Relaxed crystal structures

La2Ni2Te (P-6m2), relaxed in r2SCAN:
{"group": "P-6m2", "cell": {"a": 4.179, "c": 8.367}, "sites": [["La", "2g", 0, 0, 0.2267], ["Ni", "1c", "1/3", "2/3", 0], ["Ni", "1e", "2/3", "1/3", 0], ["Te", "1d", "1/3", "2/3", 0.5]]}

Sr2LaTe3 (I4/mmm), relaxed in r2SCAN:
{"group": "I4/mmm", "cell": {"a": 4.669, "c": 19.897}, "sites": [["La", "2a", 0, 0, 0], ["Te", "2b", 0, 0, 0.5], ["Sr", "4e", 0, 0, 0.3332], ["Te", "4e", 0, 0, 0.165]]}

RbLa3Te4 (R-3m), relaxed in r2SCAN:
{"group": "R-3m", "cell": {"a": 4.662, "c": 47.945}, "sites": [["La", "3a", 0, 0, 0], ["Rb", "3b", 0, 0, 0.5], ["La", "6c", 0, 0, 0.2562], ["Te", "6c", 0, 0, 0.372], ["Te", "6c", 0, 0, 0.1146]]}

CsLa3Te4 (R-3m), relaxed in r2SCAN:
{"group": "R-3m", "cell": {"a": 4.673, "c": 49.185}, "sites": [["La", "3a", 0, 0, 0], ["Cs", "3b", 0, 0, 0.5], ["La", "6c", 0, 0, 0.2583], ["Te", "6c", 0, 0, 0.3709], ["Te", "6c", 0, 0, 0.1113]]}

CsLa2Te3 (P-3m1), relaxed in BEEF-vdW:
{"group": "P-3m1", "cell": {"a": 4.707, "c": 12.873}, "sites": [["Te", "1a", 0, 0, 0], ["Cs", "1b", 0, 0, 0.5], ["La", "2d", "1/3", "2/3", 0.1472], ["Te", "2d", "1/3", "2/3", 0.7141]]}

CsLa2Te3 (P-6m2), relaxed in BEEF-vdW:
{"group": "P-6m2", "cell": {"a": 4.74, "c": 12.931}, "sites": [["Te", "1a", 0, 0, 0], ["Cs", "1b", 0, 0, 0.5], ["La", "2h", "1/3", "2/3", 0.1523], ["Te", "2i", "2/3", "1/3", 0.2872]]}

CsLa2Te3 (R3m), relaxed in r2SCAN:
{"group": "R3m", "cell": {"a": 4.66, "c": 38.669}, "sites": [["Te", "3a", 0, 0, 0], ["La", "3a", 0, 0, 0.7156], ["La", "3a", 0, 0, 0.2843], ["Te", "3a", 0, 0, 0.4287], ["Te", "3a", 0, 0, 0.5711], ["Cs", "3a", 0, 0, 0.165]]}

CsLa2Te3 (R3m), relaxed in BEEF-vdW:
{"group": "R3m", "cell": {"a": 4.691, "c": 38.999}, "sites": [["Te", "3a", 0, 0, 0], ["La", "3a", 0, 0, 0.7154], ["La", "3a", 0, 0, 0.2846], ["Te", "3a", 0, 0, 0.4282], ["Te", "3a", 0, 0, 0.5716], ["Cs", "3a", 0, 0, 0.165]]}
